Computed properties of Hg2Al7InSb8Te2 (Pm)

Hg2Al7InSb8Te2 was modelled from CdIn4Sb4S (R3m; itself a constructed crystal) by replacing Cd by Hg, then replacing S by Te, then replacing 87.5% of the In by Al in an ordered pattern.

Structure relaxed by r2SCAN in the program VASP. Also run on that structure: the hybrid HSE06 (VASP). Relaxed separately: PBEsol (VASP).

Computing times, on virtual CPUs of a shared Intel Xeon server
Method | k-points | One run
r2SCAN (VASP) | 5×3×1 | 5.3 min on 2 CPUs
PBEsol (VASP) | 5×3×1 | 4.8 min on 1 CPU
sX-LDA (VASP) | 3×2×1 | 5.4 min on 8 CPUs
HSE06 (VASP) | 3×2×1 | 3.4 min on 8 CPUs
One run is the wall time to compute the 20-atom cell from scratch, at fixed geometry with those k-points, plus any analysis of its bands, orbitals and charges, which differs between methods.

Spin-orbit coupling is left out of the properties listed below, though the crystal holds Hg, Sb and Te.

The crystal is monoclinic (Pm). Its primitive cell in POSCAR format:
Hg2Al7InSb8Te2
1.0
-2.2232 -3.8506 0
-6.6474 3.8379 -0.0053
2.2049 -1.273 -18.2207
Te Hg Al In Sb
2 2 7 1 8
Direct
0.5 0.8487 0.0518
0 0.3523 0.0495
0 0.9931 0.9822
0.5 0.4946 0.9792
0 0.1948 0.5921
0.5 0.6982 0.5899
0.5 0.8961 0.1958
0 0.3998 0.1935
0.5 0.0947 0.7867
0 0.5955 0.7841
0 0.7972 0.3923
0.5 0.2983 0.3919
0 0.1367 0.4458
0.5 0.6602 0.443
0.5 0.0456 0.6397
0 0.5456 0.6363
0 0.7477 0.2444
0.5 0.2459 0.2371
0 0.9434 0.8322
0.5 0.4442 0.8297

Property | Method and value
Band gap (eV) | r2SCAN gives 1.11, HSE06 gives 1.41, PBEsol gives 0.69
Formation energy (eV/atom) | r2SCAN gives −0.241, PBEsol gives −0.112
Volume per atom (Å³) | r2SCAN gives 31.10, PBEsol gives 30.74
Harmonic-mean electron mass (m_e) | r2SCAN gives 0.084, PBEsol gives 0.055

In r2SCAN the gap is direct in this ordered cell; the valence edge is mainly Sb p and Te p.

At 0 K, the machine-learned potential PET-OMAD-S finds a vibration that is very soft or unstable.